Relaxed structures: KGeF3

The outermost plane of K on both faces of a (100) film of KGeF3 was replaced by Na, Rb or Cs. The film has 30 atoms in its cell. They relaxed, at the in-plane lattice that an earlier step gave it.

A (100) film of KGeF3, about 14 Å thick (on the ordered crystal's own axes), relaxed in PBEsol:
30
Lattice="5.5878 0 0 0 7.2351 0 0 0 24.7747" pbc="T T F"
F 1.397 5.562 6.531
K 4.191 4.602 6.716
F 2.906 2.355 7.218
F 5.475 2.355 7.218
Ge 4.191 1.064 7.486
Ge 1.397 6.432 8.163
F 0.081 5.273 8.798
F 2.713 5.273 8.798
F 4.191 1.322 9.315
K 1.397 2.886 9.372
K 4.191 5.925 10.957
F 1.397 7.081 10.964
F 2.888 3.508 11.55
F 5.494 3.508 11.55
Ge 4.191 2.294 12.076
Ge 1.397 0.495 12.699
F 0.094 6.515 13.225
F 2.7 6.515 13.225
F 4.191 2.942 13.811
K 1.397 4.098 13.817
K 4.191 7.137 15.403
F 1.397 1.466 15.46
F 2.874 4.75 15.977
F 5.507 4.75 15.977
Ge 4.191 3.591 16.611
Ge 1.397 1.724 17.289
F 0.112 0.434 17.557
F 2.682 0.434 17.557
K 1.397 5.421 18.059
F 4.191 4.461 18.243

A (100) film of KGeF3, about 14 Å thick (on the ordered crystal's own axes), relaxed in r2SCAN:
30
Lattice="5.5878 0 0 0 7.2351 0 0 0 24.7747" pbc="T T F"
F 1.397 5.512 6.569
K 4.191 4.63 6.694
F 2.915 2.37 7.19
F 5.466 2.37 7.19
Ge 4.191 1.082 7.411
Ge 1.397 6.402 8.176
F 0.089 5.26 8.809
F 2.705 5.26 8.809
F 4.191 1.297 9.231
K 1.397 2.855 9.351
K 4.191 5.944 10.959
F 1.397 7.005 11.018
F 2.897 3.522 11.518
F 5.485 3.522 11.518
Ge 4.191 2.329 12.055
Ge 1.397 0.46 12.719
F 0.103 6.501 13.256
F 2.691 6.501 13.256
F 4.191 3.018 13.757
K 1.397 4.079 13.815
K 4.191 7.169 15.423
F 1.397 1.491 15.544
F 2.883 4.763 15.966
F 5.498 4.763 15.966
Ge 4.191 3.621 16.599
Ge 1.397 1.706 17.364
F 0.122 0.418 17.584
F 2.672 0.418 17.584
K 1.397 5.394 18.081
F 4.191 4.511 18.206

A (100) film of KGeF3, about 14 Å thick (on the ordered crystal's own axes), with Na for the outermost K, relaxed in PBEsol:
30
Lattice="5.5878 0 0 0 7.2351 0 0 0 24.71" pbc="T T F"
F 1.397 5.328 6.449
Na 4.191 4.24 7.179
F 2.925 2.322 7.307
F 5.456 2.322 7.307
Ge 4.191 0.984 7.477
Ge 1.397 6.256 8.007
F 0.064 5.126 8.707
F 2.73 5.126 8.707
F 4.191 1.138 9.325
K 1.397 2.747 9.426
K 4.191 5.924 10.877
F 1.397 7.105 10.889
F 2.89 3.512 11.555
F 5.492 3.512 11.555
Ge 4.191 2.296 12.081
Ge 1.397 0.492 12.629
F 0.096 6.511 13.155
F 2.698 6.511 13.155
F 4.191 2.918 13.822
K 1.397 4.099 13.833
K 4.191 0.042 15.284
F 1.397 1.65 15.385
F 2.857 4.897 16.003
F 5.524 4.897 16.003
Ge 4.191 3.767 16.703
Ge 1.397 1.804 17.233
F 0.131 0.466 17.403
F 2.662 0.466 17.403
Na 1.397 5.783 17.531
F 4.191 4.695 18.261

A (100) film of KGeF3, about 14 Å thick (on the ordered crystal's own axes), with Na for the outermost K, relaxed in r2SCAN:
30
Lattice="5.5878 0 0 0 7.2351 0 0 0 24.71" pbc="T T F"
F 1.397 5.263 6.5
Na 4.191 4.263 7.19
F 2.936 2.351 7.287
F 5.446 2.351 7.287
Ge 4.191 1.015 7.393
Ge 1.397 6.222 8.024
F 0.072 5.112 8.727
F 2.722 5.112 8.727
F 4.191 1.107 9.232
K 1.397 2.705 9.415
K 4.191 5.947 10.875
F 1.397 7.059 10.935
F 2.899 3.531 11.535
F 5.483 3.531 11.535
Ge 4.191 2.33 12.055
Ge 1.397 0.458 12.655
F 0.105 6.492 13.175
F 2.689 6.492 13.175
F 4.191 2.964 13.775
K 1.397 4.076 13.835
K 4.191 0.083 15.295
F 1.397 1.681 15.478
F 2.865 4.912 15.983
F 5.516 4.912 15.983
Ge 4.191 3.801 16.686
Ge 1.397 1.773 17.317
F 0.142 0.438 17.423
F 2.652 0.438 17.423
Na 1.397 5.76 17.52
F 4.191 4.76 18.21

A (100) film of KGeF3, about 14 Å thick (on the ordered crystal's own axes), with Rb for the outermost K, relaxed in PBEsol:
30
Lattice="5.5878 0 0 0 7.2351 0 0 0 24.71" pbc="T T F"
Rb 4.191 4.671 6.478
F 1.397 5.65 6.488
F 2.899 2.329 7.172
F 5.483 2.329 7.172
Ge 4.191 1.056 7.473
Ge 1.397 6.467 8.16
F 0.085 5.289 8.76
F 2.709 5.289 8.76
F 4.191 1.352 9.294
K 1.397 2.911 9.326
K 4.191 5.915 10.927
F 1.397 7.057 10.939
F 2.887 3.509 11.509
F 5.495 3.509 11.509
Ge 4.191 2.298 12.042
Ge 1.397 0.491 12.668
F 0.093 6.515 13.201
F 2.701 6.515 13.201
F 4.191 2.966 13.771
K 1.397 4.108 13.783
F 1.397 1.436 15.416
K 4.191 7.112 15.384
F 2.879 4.734 15.95
F 5.502 4.734 15.95
Ge 4.191 3.557 16.55
Ge 1.397 1.733 17.237
F 0.105 0.46 17.539
F 2.689 0.46 17.539
F 4.191 4.373 18.222
Rb 1.397 5.352 18.232

A (100) film of KGeF3, about 14 Å thick (on the ordered crystal's own axes), with Rb for the outermost K, relaxed in r2SCAN:
30
Lattice="5.5878 0 0 0 7.2351 0 0 0 24.71" pbc="T T F"
Rb 4.191 4.703 6.432
F 1.397 5.626 6.513
F 2.907 2.355 7.141
F 5.475 2.355 7.141
Ge 4.191 1.085 7.398
Ge 1.397 6.448 8.166
F 0.094 5.285 8.758
F 2.7 5.285 8.758
F 4.191 1.343 9.21
K 1.397 2.892 9.303
K 4.191 5.934 10.924
F 1.397 6.97 10.996
F 2.896 3.524 11.475
F 5.486 3.524 11.475
Ge 4.191 2.336 12.023
Ge 1.397 0.452 12.687
F 0.102 6.499 13.235
F 2.692 6.499 13.235
F 4.191 3.053 13.714
K 1.397 4.089 13.786
K 4.191 7.132 15.407
F 1.397 1.445 15.5
F 2.888 4.739 15.952
F 5.494 4.739 15.952
Ge 4.191 3.575 16.544
Ge 1.397 1.703 17.312
F 0.113 0.434 17.569
F 2.681 0.434 17.569
F 4.191 4.397 18.197
Rb 1.397 5.32 18.278

A (100) film of KGeF3, about 14 Å thick (on the ordered crystal's own axes), with Cs for the outermost K, relaxed in PBEsol:
30
Lattice="5.5878 0 0 0 7.2351 0 0 0 24.71" pbc="T T F"
Cs 4.191 4.721 6.207
F 1.397 5.793 6.456
F 2.892 2.316 7.184
F 5.49 2.316 7.184
Ge 4.191 1.056 7.518
Ge 1.397 6.518 8.18
F 0.088 5.312 8.722
F 2.706 5.312 8.722
F 4.191 1.391 9.331
K 1.397 2.957 9.321
K 4.191 5.905 10.915
F 1.397 7.006 10.942
F 2.886 3.516 11.504
F 5.496 3.516 11.504
Ge 4.191 2.312 12.052
Ge 1.397 0.476 12.658
F 0.092 6.507 13.206
F 2.702 6.507 13.206
F 4.191 3.017 13.768
K 1.397 4.118 13.795
F 1.397 1.397 15.379
K 4.191 7.066 15.389
F 2.882 4.711 15.988
F 5.5 4.711 15.988
Ge 4.191 3.505 16.53
Ge 1.397 1.732 17.192
F 0.098 0.473 17.526
F 2.696 0.473 17.526
F 4.191 4.23 18.254
Cs 1.397 5.303 18.503

A (100) film of KGeF3, about 14 Å thick (on the ordered crystal's own axes), with Cs for the outermost K, relaxed in r2SCAN:
30
Lattice="5.5878 0 0 0 7.2351 0 0 0 24.71" pbc="T T F"
Cs 4.191 4.764 6.124
F 1.397 5.816 6.471
F 2.9 2.361 7.155
F 5.482 2.361 7.155
Ge 4.191 1.106 7.455
Ge 1.397 6.523 8.186
F 0.097 5.326 8.705
F 2.697 5.326 8.705
F 4.191 1.414 9.257
K 1.397 2.962 9.297
K 4.191 5.921 10.909
F 1.397 6.892 11.003
F 2.894 3.533 11.466
F 5.487 3.533 11.466
Ge 4.191 2.358 12.038
Ge 1.397 0.43 12.672
F 0.101 6.49 13.244
F 2.693 6.49 13.244
F 4.191 3.131 13.707
K 1.397 4.102 13.801
K 4.191 7.061 15.413
F 1.397 1.374 15.453
F 2.891 4.697 16.005
F 5.491 4.697 16.005
Ge 4.191 3.5 16.524
Ge 1.397 1.682 17.255
F 0.106 0.427 17.555
F 2.688 0.427 17.555
F 4.191 4.208 18.239
Cs 1.397 5.259 18.586
